Relaxed structures: Fm-3m Co(111) on P63/mmc SrIn2P2(0001)

3 cells of Co(111) on 1 of SrIn2P2(0001), with [11-2] along [11-20]; the film is strained by −4.2% and −4.2% in the plane and +4.7% along its normal. The learned potential PET-MAD placed the film on the substrate, for up to three pairs of terminations. DFT then relaxed up to 6 Å on each side of the interface, with the rest of the substrate held and the rest of the film rigid, and the same atoms of each slab alone.

The interface (18 Co, 6 In, 6 P and 3 Sr atoms), relaxed in r2SCAN+rVV10:
33
Lattice="4.1076 0 0 -2.0538 3.5573 0 0 0 50.4" pbc="T T F"
In 2.053 1.188 6.69
P 0 2.374 7.902
Sr 0 0.002 9.829
P 2.054 1.186 11.812
In 0 2.372 12.947
In 0 2.372 15.725
P 2.054 1.186 16.86
Sr 0 0 18.806
P 0 2.372 20.752
In 2.054 1.186 21.887
In 2.054 1.186 24.666
P 0 2.372 25.8
Sr 2.055 3.554 27.736
P 2.056 1.18 29.647
In 0.003 2.363 30.83
Co 0.712 1.169 33.225
Co -1.347 2.357 33.23
Co 0.71 3.545 33.226
Co 2.081 1.175 35.268
Co 0.027 2.36 35.269
Co -2.027 3.547 35.26
Co -0.658 1.173 37.331
Co 1.395 2.359 37.333
Co -0.658 3.544 37.332
Co 0.713 1.177 39.391
Co -1.341 2.363 39.391
Co 0.713 3.549 39.391
Co 2.083 1.177 41.507
Co 0.029 2.363 41.507
Co -2.025 3.549 41.507
Co -0.656 1.177 43.623
Co 1.398 2.363 43.623
Co -0.656 3.549 43.623

The slab of P63/mmc SrIn2P2(0001) alone (6 In, 6 P and 3 Sr atoms), relaxed in r2SCAN+rVV10:
15
Lattice="4.1076 0 0 -2.0538 3.5573 0 0 0 38.4" pbc="T T F"
In 2.053 1.188 7.089
P 0 2.374 8.301
Sr 0 0.002 10.228
P 2.054 1.186 12.211
In 0 2.372 13.346
In 0 2.372 16.125
P 2.054 1.186 17.259
Sr 0 0 19.205
P 0 2.372 21.151
In 2.054 1.186 22.286
In 2.054 1.186 25.065
P 0 2.372 26.199
Sr -2.054 3.557 28.146
P 2.054 1.185 30.116
In 0.001 2.37 31.256

The strained slab of Fm-3m Co(111) alone (18 Co atoms), relaxed in r2SCAN+rVV10:
18
Lattice="4.1076 0 0 -2.0538 3.5573 0 0 0 24" pbc="T T F"
Co 0.708 1.167 6.886
Co -1.346 2.353 6.886
Co 0.708 3.538 6.886
Co 2.079 1.171 8.906
Co 0.026 2.357 8.906
Co -2.028 3.542 8.906
Co -0.661 1.167 10.99
Co 1.393 2.353 10.99
Co -0.661 3.538 10.99
Co 0.712 1.173 13.058
Co -1.342 2.359 13.058
Co 0.712 3.545 13.058
Co 2.081 1.173 15.175
Co 0.027 2.359 15.175
Co -2.027 3.545 15.175
Co -0.658 1.173 17.291
Co 1.396 2.359 17.291
Co -0.658 3.545 17.291
